Relaxed crystal structures

MnCrTa2N2 (P4mm), relaxed in r2SCAN:
{"group": "P4mm", "cell": {"a": 3.007, "c": 7.65}, "sites": [["Mn", "1a", 0, 0, 0.087], ["Cr", "1b", 0.5, 0.5, 0.9107], ["N", "1a", 0, 0, 0.3875], ["N", "1b", 0.5, 0.5, 0.6382], ["Ta", "1a", 0, 0, 0.6809], ["Ta", "1b", 0.5, 0.5, 0.3291]]}

MnCrTa2N2 (P4mm), relaxed in PBEsol:
{"group": "P4mm", "cell": {"a": 2.987, "c": 7.239}, "sites": [["Mn", "1a", 0, 0, 0.083], ["Cr", "1b", 0.5, 0.5, 0.904], ["N", "1a", 0, 0, 0.3564], ["N", "1b", 0.5, 0.5, 0.6253], ["Ta", "1a", 0, 0, 0.6708], ["Ta", "1b", 0.5, 0.5, 0.3161]]}

Ce2MnN3 (Immm), relaxed in r2SCAN:
{"group": "Immm", "cell": {"a": 3.786, "b": 3.492, "c": 12.469}, "sites": [["Mn", "2a", 0, 0, 0], ["N", "2b", 0.5, 0, 0], ["N", "4i", 0, 0, 0.1628], ["Ce", "4i", 0, 0, 0.353]]}

MnZrNbN2 (P4/nmm), relaxed in r2SCAN:
{"group": "P4/nmm", "origin": 2, "cell": {"a": 3.185, "c": 11.821}, "sites": [["Mn", "2c", 0.25, 0.25, 0.0562], ["N", "2c", 0.25, 0.25, 0.2141], ["Zr", "2c", 0.25, 0.25, 0.3982], ["N", "2c", 0.25, 0.25, 0.5961], ["Nb", "2c", 0.25, 0.25, 0.7919]]}

MnNb2MoN2 (P4mm), relaxed in r2SCAN:
{"group": "P4mm", "cell": {"a": 3.071, "c": 7.527}, "sites": [["Mn", "1a", 0, 0, 0.0927], ["Mo", "1b", 0.5, 0.5, 0.9069], ["N", "1a", 0, 0, 0.3557], ["N", "1b", 0.5, 0.5, 0.6232], ["Nb", "1a", 0, 0, 0.6603], ["Nb", "1b", 0.5, 0.5, 0.3236]]}

MnCrHf4Nb2N6 (P4mm), relaxed in r2SCAN:
{"group": "P4mm", "cell": {"a": 3.159, "c": 16.408}, "sites": [["Mn", "1a", 0, 0, 0.0405], ["N", "1a", 0, 0, 0.1568], ["Hf", "1a", 0, 0, 0.2882], ["N", "1a", 0, 0, 0.4248], ["Hf", "1a", 0, 0, 0.5647], ["N", "1a", 0, 0, 0.7075], ["Nb", "1a", 0, 0, 0.8525], ["Cr", "1b", 0.5, 0.5, 0.9574], ["N", "1b", 0.5, 0.5, 0.8401], ["Hf", "1b", 0.5, 0.5, 0.7088], ["N", "1b", 0.5, 0.5, 0.5729], ["Hf", "1b", 0.5, 0.5, 0.4334], ["N", "1b", 0.5, 0.5, 0.2909], ["Nb", "1b", 0.5, 0.5, 0.1475]]}

MnCr5N3 (Cm), relaxed in PBEsol:
{"group": "Cm", "cell": {"a": 4.712, "b": 8.139, "c": 4.373, "beta": 89.66}, "sites": [["Mn", "2a", 0.3333, 0, 0.25], ["Cr", "4b", 0.8436, 0.1637, 0.2532], ["Cr", "2a", 0.6805, 0, 0.745], ["Cr", "4b", 0.1714, 0.1659, 0.7514], ["N", "2a", 0.008, 0, -0.0011], ["N", "4b", 0.0051, 0.3337, 0.499]]}

MnVN (P4/nmm), relaxed in r2SCAN:
{"group": "P4/nmm", "origin": 2, "cell": {"a": 2.944, "c": 7.102}, "sites": [["Mn", "2c", 0.25, 0.25, 0.0971], ["N", "2c", 0.25, 0.25, 0.3631], ["V", "2c", 0.25, 0.25, 0.6605]]}
